Relaxed structures from a DFT study of CH2N(CH2)CHC(CH2)O adsorbed on Cu(111)

They can include metastable forms and reference structures, such as a clean host or a free molecule. Learned potentials proposed many of the starting structures, and made any amorphous part.

A slab (C5Cu64H7NO), relaxed in rev-vdW-DF2 with the first 32 atoms held:
78
Lattice="10.2041 0 0 -5.102 8.837 0 0 0 22.5" pbc="T T F"
Cu 1.276 0.736 6
Cu 3.826 0.736 6
Cu 6.378 0.736 6
Cu 8.929 0.736 6
Cu 0 2.946 6
Cu 2.551 2.946 6
Cu 5.102 2.946 6
Cu 7.653 2.946 6
Cu -1.276 5.155 6
Cu 1.275 5.155 6
Cu 3.826 5.155 6
Cu 6.378 5.155 6
Cu -2.551 7.364 6
Cu 0 7.364 6
Cu 2.551 7.364 6
Cu 5.102 7.364 6
Cu 0 0 8.083
Cu 2.551 0 8.083
Cu 5.102 0 8.083
Cu 7.653 0 8.083
Cu -1.276 2.209 8.083
Cu 1.275 2.209 8.083
Cu 3.826 2.209 8.083
Cu 6.378 2.209 8.083
Cu -2.551 4.418 8.083
Cu 0 4.418 8.083
Cu 2.551 4.418 8.083
Cu 5.102 4.418 8.083
Cu -3.827 6.628 8.083
Cu -1.276 6.628 8.083
Cu 1.276 6.628 8.083
Cu 3.826 6.628 8.083
Cu 2.531 1.491 10.124
Cu 5.081 1.49 10.132
Cu -1.305 3.693 10.14
Cu 1.252 3.691 10.13
Cu 3.8 3.711 10.141
Cu -0.028 5.909 10.136
Cu -3.866 8.108 10.13
Cu -1.306 8.113 10.126
Cu -0.043 1.473 10.155
Cu 7.641 1.473 10.168
Cu 6.353 3.719 10.164
Cu -2.6 5.893 10.156
Cu 2.539 5.913 10.171
Cu 5.07 5.894 10.249
Cu 1.26 8.107 10.156
Cu 3.785 8.124 10.208
Cu 1.292 0.781 12.16
Cu 3.8 0.753 12.196
Cu 6.321 0.763 12.183
Cu 2.503 2.932 12.182
Cu 5.068 2.937 12.165
Cu -0.02 2.982 12.192
Cu 7.633 2.957 12.189
Cu 1.193 5.14 12.18
Cu -1.289 5.166 12.194
Cu 2.427 7.335 12.242
Cu -2.561 7.397 12.165
Cu -0.078 7.375 12.185
Cu 5.124 7.459 12.196
Cu 8.936 0.84 12.337
Cu 3.705 5.08 12.284
Cu 6.435 5.134 12.358
O 2.524 7.645 14.236
C 8.976 0.757 14.425
C 3.821 5.131 14.371
C 6.225 5.336 14.402
C 4.904 7.334 14.405
C 3.705 8.162 14.382
N 4.938 5.958 14.525
H 4.024 4.12 14.733
H 2.89 5.585 14.707
H -4.368 7.813 14.711
H -0.275 1.142 14.802
H 8.096 1.299 14.781
H -3.19 5.978 14.808
H 6.222 4.348 14.875

A slab (C5Cu64H7NO), relaxed in rev-vdW-DF2 with the first 32 atoms held:
78
Lattice="10.2041 0 0 -5.102 8.837 0 0 0 22.5" pbc="T T F"
Cu 1.276 0.736 6
Cu 3.826 0.736 6
Cu 6.378 0.736 6
Cu 8.929 0.736 6
Cu 0 2.946 6
Cu 2.551 2.946 6
Cu 5.102 2.946 6
Cu 7.653 2.946 6
Cu -1.276 5.155 6
Cu 1.275 5.155 6
Cu 3.826 5.155 6
Cu 6.378 5.155 6
Cu -2.551 7.364 6
Cu 0 7.364 6
Cu 2.551 7.364 6
Cu 5.102 7.364 6
Cu 0 0 8.083
Cu 2.551 0 8.083
Cu 5.102 0 8.083
Cu 7.653 0 8.083
Cu -1.276 2.209 8.083
Cu 1.275 2.209 8.083
Cu 3.826 2.209 8.083
Cu 6.378 2.209 8.083
Cu -2.551 4.418 8.083
Cu 0 4.418 8.083
Cu 2.551 4.418 8.083
Cu 5.102 4.418 8.083
Cu -3.827 6.628 8.083
Cu -1.276 6.628 8.083
Cu 1.276 6.628 8.083
Cu 3.826 6.628 8.083
Cu 2.506 1.457 10.132
Cu 7.631 1.493 10.14
Cu 6.346 3.695 10.146
Cu -2.595 5.905 10.128
Cu -0.016 5.904 10.146
Cu -1.305 8.111 10.132
Cu 1.245 8.122 10.135
Cu 3.801 8.118 10.138
Cu -0.008 1.509 10.207
Cu 5.077 1.523 10.162
Cu -1.286 3.695 10.161
Cu 1.254 3.691 10.153
Cu 3.827 3.709 10.203
Cu 2.532 5.896 10.151
Cu 5.052 5.905 10.168
Cu -3.865 8.135 10.163
Cu 2.543 2.87 12.094
Cu 3.82 0.715 12.152
Cu 6.362 0.742 12.194
Cu 8.88 0.748 12.194
Cu 7.65 2.968 12.183
Cu -1.339 5.221 12.18
Cu 1.234 5.199 12.191
Cu 6.346 5.194 12.178
Cu -2.586 7.374 12.192
Cu -0.034 7.389 12.207
Cu 2.501 7.412 12.188
Cu 5.048 7.371 12.189
Cu -0.072 3.044 12.283
Cu 5.195 2.957 12.345
Cu 3.722 5.221 12.33
Cu 1.206 0.688 12.353
O 0.694 3.366 14.175
C 0.921 0.993 14.404
C 1.464 2.334 14.386
C 5.113 3.252 14.404
C 3.288 4.846 14.358
C 2.898 2.426 14.5
N 3.714 3.516 14.564
H 2.246 4.994 14.645
H -0.143 0.947 14.657
H 3.424 1.485 14.67
H 5.714 4.097 14.755
H 3.984 5.553 14.823
H 1.524 0.216 14.884
H 5.402 2.316 14.892

A slab (C5Cu64H7NO), relaxed in rev-vdW-DF2 with the first 32 atoms held:
78
Lattice="10.2041 0 0 -5.102 8.837 0 0 0 22.5" pbc="T T F"
Cu 1.276 0.736 6
Cu 3.826 0.736 6
Cu 6.378 0.736 6
Cu 8.929 0.736 6
Cu 0 2.946 6
Cu 2.551 2.946 6
Cu 5.102 2.946 6
Cu 7.653 2.946 6
Cu -1.276 5.155 6
Cu 1.275 5.155 6
Cu 3.826 5.155 6
Cu 6.378 5.155 6
Cu -2.551 7.364 6
Cu 0 7.364 6
Cu 2.551 7.364 6
Cu 5.102 7.364 6
Cu 0 0 8.083
Cu 2.551 0 8.083
Cu 5.102 0 8.083
Cu 7.653 0 8.083
Cu -1.276 2.209 8.083
Cu 1.275 2.209 8.083
Cu 3.826 2.209 8.083
Cu 6.378 2.209 8.083
Cu -2.551 4.418 8.083
Cu 0 4.418 8.083
Cu 2.551 4.418 8.083
Cu 5.102 4.418 8.083
Cu -3.827 6.628 8.083
Cu -1.276 6.628 8.083
Cu 1.276 6.628 8.083
Cu 3.826 6.628 8.083
Cu 5.077 1.501 10.134
Cu -1.305 3.692 10.141
Cu 1.245 3.692 10.137
Cu -0.039 5.909 10.132
Cu -1.3 8.122 10.128
Cu 1.255 8.111 10.14
Cu 3.804 8.117 10.149
Cu -0.036 1.462 10.22
Cu 2.512 1.494 10.153
Cu 7.646 1.473 10.164
Cu 3.795 3.716 10.171
Cu 6.356 3.707 10.152
Cu -2.608 5.898 10.168
Cu 2.537 5.909 10.164
Cu 5.076 5.869 10.165
Cu -3.84 8.153 10.15
Cu 5.14 7.356 12.074
Cu 3.815 0.767 12.192
Cu 6.31 0.757 12.193
Cu 7.636 2.94 12.186
Cu -0.043 2.987 12.192
Cu 2.519 2.995 12.187
Cu 5.068 2.954 12.185
Cu -1.299 5.173 12.198
Cu 1.196 5.177 12.183
Cu -2.546 7.402 12.162
Cu -0.042 7.385 12.203
Cu 2.487 7.392 12.193
Cu 8.838 0.698 12.338
Cu 6.388 5.108 12.343
Cu 3.716 5.172 12.293
Cu 1.312 0.849 12.351
O 3.868 5.98 14.188
C 8.971 0.102 14.337
C 1.053 0.894 14.43
C 6.032 4.975 14.394
C 5.144 6.122 14.413
C 5.778 7.401 14.584
H 3.227 8.112 14.644
N -4.961 8.652 14.587
H 5.54 4.032 14.652
H 8.7 1.053 14.812
H 0.618 1.842 14.759
H -3.35 7.387 14.765
H 2.02 0.69 14.897
H 7.012 5.1 14.865

A slab (C5Cu64H7NO), relaxed in rev-vdW-DF2 with the first 32 atoms held:
78
Lattice="10.2041 0 0 -5.102 8.837 0 0 0 22.5" pbc="T T F"
Cu 1.276 0.736 6
Cu 3.826 0.736 6
Cu 6.378 0.736 6
Cu 8.929 0.736 6
Cu 0 2.946 6
Cu 2.551 2.946 6
Cu 5.102 2.946 6
Cu 7.653 2.946 6
Cu -1.276 5.155 6
Cu 1.275 5.155 6
Cu 3.826 5.155 6
Cu 6.378 5.155 6
Cu -2.551 7.364 6
Cu 0 7.364 6
Cu 2.551 7.364 6
Cu 5.102 7.364 6
Cu 0 0 8.083
Cu 2.551 0 8.083
Cu 5.102 0 8.083
Cu 7.653 0 8.083
Cu -1.276 2.209 8.083
Cu 1.275 2.209 8.083
Cu 3.826 2.209 8.083
Cu 6.378 2.209 8.083
Cu -2.551 4.418 8.083
Cu 0 4.418 8.083
Cu 2.551 4.418 8.083
Cu 5.102 4.418 8.083
Cu -3.827 6.628 8.083
Cu -1.276 6.628 8.083
Cu 1.276 6.628 8.083
Cu 3.826 6.628 8.083
Cu -0.031 1.498 10.136
Cu 2.527 1.494 10.137
Cu 7.625 1.5 10.137
Cu 1.247 3.701 10.136
Cu -3.852 8.111 10.128
Cu -1.301 8.11 10.126
Cu 1.246 8.107 10.127
Cu 3.793 8.117 10.129
Cu 5.074 1.507 10.153
Cu -1.325 3.717 10.207
Cu 3.817 3.717 10.207
Cu 6.35 3.691 10.227
Cu -2.574 5.887 10.182
Cu -0.04 5.899 10.15
Cu 2.536 5.896 10.15
Cu 5.061 5.896 10.156
Cu 3.767 0.722 12.178
Cu 6.346 0.706 12.171
Cu 8.912 0.732 12.188
Cu 1.239 0.759 12.203
Cu 2.488 2.944 12.188
Cu -0.011 2.954 12.187
Cu 1.247 5.173 12.182
Cu 6.301 5.25 12.195
Cu -2.586 7.417 12.173
Cu -0.024 7.407 12.184
Cu 2.502 7.407 12.189
Cu 5.065 7.442 12.163
Cu 7.654 2.848 12.278
Cu 5.049 2.86 12.269
Cu -1.233 5.245 12.342
Cu 3.73 5.248 12.321
O 4.893 3.107 14.269
C 7.719 3.004 14.359
C 5.028 4.39 14.383
C 6.333 5.029 14.409
C -1.485 5.196 14.404
C 3.858 5.246 14.389
N 7.553 4.385 14.53
H 6.869 2.419 14.709
H -1.503 2.68 14.714
H 6.371 6.077 14.714
H 2.958 4.752 14.766
H -1.652 6.206 14.789
H 3.992 6.267 14.762
H -0.617 4.714 14.864
